Relaxed point defects in Cs2AgBiBr6 (Fm-3m)

Each is one defect in a periodic cell, named by the atoms that it adds and removes. Nearby atoms may have rearranged, and its site needn't be the most stable one. Unless it was free, the lattice is the bulk crystal's, which may come from another functional.

One Br vacancy (Ag6Bi6Br35Cs12, net moment 1 μB), relaxed in r2SCAN+rVV10:
59
Lattice="11.2362 -5.6181 5.6181 22.4723 0 0 16.8542 -5.6181 22.4723" pbc="T T T"
Bi 0.512 -0.013 0.013
Bi 11.293 -0.016 0.016
Ag 17.022 -0.019 0.019
Br 14.147 -0.083 0.083
Cs 14.015 -2.703 2.703
Cs 19.867 -2.684 2.684
Cs 8.502 -2.936 2.936
Cs 25.342 -2.924 2.924
Br 19.678 -5.426 5.426
Ag 16.918 -5.61 5.61
Br 30.943 -5.587 5.587
Br 16.343 -2.927 5.69
Br 11.589 -2.783 5.668
Br 22.671 -2.8 5.651
Br 28.017 -2.849 5.659
Cs 8.533 -2.949 8.333
Br 16.781 -5.66 8.369
Br 28.161 -5.699 8.44
Cs 25.326 -2.775 8.434
Br 22.384 -5.646 8.477
Br 33.915 -5.645 8.471
Cs 19.669 -2.907 8.464
Cs 14.044 -2.724 8.674
Bi 28.048 -5.691 11.248
Ag 33.695 -5.646 11.238
Br 25.263 -5.312 11.165
Br 11.112 -2.883 11.242
Br 28.331 -2.867 11.196
Br 22.403 -2.841 11.242
Br 30.917 -5.949 11.31
Br 19.74 -5.765 11.321
Bi 16.861 -5.64 11.256
Ag 22.506 -5.647 11.297
Br 14.05 -5.521 11.291
Br 33.813 -5.635 14.027
Br 16.785 -5.624 14.078
Br 22.713 -5.578 14.103
Br 27.966 -5.624 14.119
Br 19.645 -5.547 16.549
Br 30.904 -5.673 16.757
Br 28.195 -8.409 16.871
Ag 16.888 -5.679 16.883
Bi 22.43 -5.63 16.927
Ag 28.077 -5.62 16.882
Bi 33.715 -5.638 16.876
Br 36.594 -5.703 17.001
Br 25.299 -5.692 17.185
Cs 42.134 -8.674 19.578
Cs 30.944 -8.434 19.629
Br 17.207 -5.668 19.637
Br 28.289 -5.651 19.654
Br 33.635 -5.659 19.703
Cs 25.287 -8.464 19.761
Cs 36.623 -8.333 19.803
Br 21.961 -5.69 19.781
Br 28.002 -8.477 22.5
Br 39.533 -8.471 22.499
Br 22.399 -8.369 22.514
Br 33.779 -8.44 22.553
